Relaxed structures: P-62m Pd2Si(0001) on P63/mmc C(0001)

1 cell of Pd2Si(0001) on 7 of C(0001), with [11-20] along [5-4-10]; the film is strained by +0.5% and +0.5% in the plane and −0.8% along its normal. The learned potential PET-MAD placed the film on the substrate, for up to three pairs of terminations. DFT then relaxed up to 6 Å on each side of the interface, with the rest of the substrate held and the rest of the film rigid, and the same atoms of each slab alone.

The strained slab of P-62m Pd2Si(0001) alone (24 Pd and 12 Si atoms), relaxed in r2SCAN+rVV10:
36
Lattice="-1.228 6.3809 0 -4.912 -4.2539 0 0 0 25.6" pbc="T T F"
Pd -3.303 -2.574 6.772
Pd -5.344 -0.22 6.772
Pd -2.284 0.368 6.772
Si -6.099 2.028 7.074
Si -2.416 2.735 7.073
Si -3.643 -0.809 8.371
Pd -4.121 1.675 8.473
Pd -0.644 1.79 8.473
Pd -2.481 4.743 8.471
Pd -3.32 -2.487 10.177
Pd -5.26 -0.248 10.175
Pd -2.35 0.31 10.178
Si -6.1 2.028 10.296
Si -2.417 2.736 10.295
Si -3.643 -0.808 11.922
Pd -4.125 1.702 11.922
Pd -0.663 1.773 11.922
Pd -2.458 4.734 11.921
Pd -3.316 -2.501 13.653
Pd -5.273 -0.246 13.653
Pd -2.341 0.32 13.653
Si -6.099 2.028 13.652
Si -2.415 2.735 13.653
Si -3.641 -0.808 15.358
Pd -4.135 1.709 15.36
Pd -0.669 1.765 15.358
Pd -2.45 4.728 15.36
Pd -3.315 -2.514 17.058
Pd -5.283 -0.241 17.055
Pd -2.327 0.33 17.059
Si -6.1 2.028 17.209
Si -2.417 2.737 17.203
Pd -4.111 1.617 18.674
Pd -0.597 1.833 18.675
Pd -2.535 4.759 18.673
Si -3.641 -0.808 18.817

The interface (56 C, 24 Pd and 12 Si atoms), relaxed in r2SCAN+rVV10:
92
Lattice="-1.228 6.3809 0 -4.912 -4.2539 0 0 0 38.4" pbc="T T F"
C -4.931 -2.84 6.554
C -3.703 -2.132 6.554
C -3.703 -0.713 6.554
C -1.247 -0.713 6.554
C -4.931 -0.005 6.554
C -2.475 -0.005 6.554
C -0.019 -0.005 6.554
C -4.931 1.413 6.554
C -2.475 1.413 6.554
C -3.703 2.122 6.554
C -1.247 2.122 6.554
C -3.703 3.54 6.554
C -1.247 3.54 6.554
C -2.475 4.249 6.554
C -3.69 -2.129 10.058
C -4.918 -1.42 10.058
C -2.462 -1.42 10.058
C -4.918 -0.002 10.058
C -2.462 -0.002 10.058
C -0.006 -0.002 10.058
C -3.69 0.707 10.058
C -1.234 0.707 10.058
C -3.69 2.125 10.058
C -1.234 2.125 10.058
C -4.918 2.834 10.058
C -2.462 2.834 10.058
C -2.462 4.252 10.058
C -1.234 4.961 10.058
C -4.899 -2.842 13.45
C -3.671 -2.134 13.451
C -3.671 -0.715 13.452
C -1.215 -0.715 13.451
C -4.899 -0.007 13.451
C -2.443 -0.007 13.451
C -4.899 1.412 13.451
C -2.443 1.412 13.452
C -6.127 2.12 13.45
C -3.671 2.12 13.451
C -1.216 2.12 13.451
C -3.671 3.539 13.452
C -1.215 3.539 13.452
C -2.443 4.247 13.451
C -4.915 -4.206 16.788
C -3.686 -2.081 16.824
C -4.914 -1.371 16.838
C -2.458 -1.371 16.837
C -4.916 0.048 16.826
C -2.458 0.048 16.824
C -3.687 0.756 16.837
C -1.232 0.755 16.797
C -3.688 2.176 16.823
C -1.231 2.173 16.821
C -4.915 2.884 16.798
C -2.458 2.881 16.825
C -2.457 4.3 16.823
C -1.23 5.01 16.8
Si -4.917 -4.198 19.919
Pd -5.366 -1.772 19.946
Pd -1.881 -1.546 19.947
Pd -3.819 1.359 19.949
Si -3.688 -0.652 21.415
Si -2.461 2.891 21.374
Pd -3.582 -3.055 21.601
Pd -1.66 0.639 21.601
Pd -0.907 4.709 21.601
Si -4.917 -4.198 23.289
Pd -5.39 -1.692 23.331
Pd -1.939 -1.607 23.33
Pd -3.736 1.338 23.327
Pd -3.613 -3.07 25.015
Si -3.687 -0.655 25.014
Pd -5.816 0.49 25.015
Pd -1.634 0.618 25.015
Si -2.459 2.892 25.014
Si -4.916 -4.198 26.746
Pd -5.398 -1.688 26.746
Pd -1.935 -1.617 26.746
Pd -3.73 1.344 26.745
Si -3.686 -0.653 28.403
Si -2.46 2.894 28.396
Pd -3.618 -3.073 28.47
Pd -5.817 0.496 28.469
Pd -1.627 0.618 28.469
Pd -1.905 -1.598 30.167
Pd -3.762 1.361 30.169
Pd -0.486 2.53 30.17
Si -4.916 -4.199 30.285
Si -3.688 -0.654 31.587
Si -2.461 2.892 31.603
Pd -3.557 -3.019 31.883
Pd -5.803 0.414 31.884
Pd -1.707 0.641 31.882

The strained slab of P-62m Pd2Si(0001) alone (24 Pd and 12 Si atoms), relaxed in r2SCAN+rVV10:
36
Lattice="-1.228 6.3809 0 -4.912 -4.2539 0 0 0 25.6" pbc="T T F"
Si -4.923 -4.195 6.799
Pd -1.88 -1.558 6.899
Pd -3.811 1.376 6.9
Pd -0.48 2.485 6.899
Si -3.695 -0.65 8.338
Si -2.467 2.894 8.339
Pd -3.601 -3.053 8.531
Pd -5.817 0.47 8.531
Pd -1.66 0.629 8.533
Si -4.922 -4.196 10.221
Pd -1.938 -1.615 10.258
Pd -3.735 1.348 10.256
Pd -0.495 2.564 10.259
Pd -3.618 -3.068 11.946
Si -3.692 -0.652 11.946
Pd -5.822 0.492 11.946
Pd -1.639 0.621 11.946
Si -2.464 2.894 11.945
Si -4.921 -4.196 13.678
Pd -5.403 -1.686 13.677
Pd -1.941 -1.615 13.677
Pd -3.735 1.346 13.677
Si -3.691 -0.651 15.334
Si -2.465 2.896 15.328
Pd -3.623 -3.07 15.401
Pd -5.822 0.498 15.4
Pd -1.632 0.62 15.401
Pd -1.91 -1.596 17.099
Pd -3.767 1.364 17.101
Pd -0.492 2.532 17.102
Si -4.921 -4.197 17.216
Si -3.693 -0.652 18.518
Si -2.466 2.894 18.534
Pd -3.562 -3.017 18.814
Pd -5.808 0.416 18.815
Pd -1.712 0.643 18.813
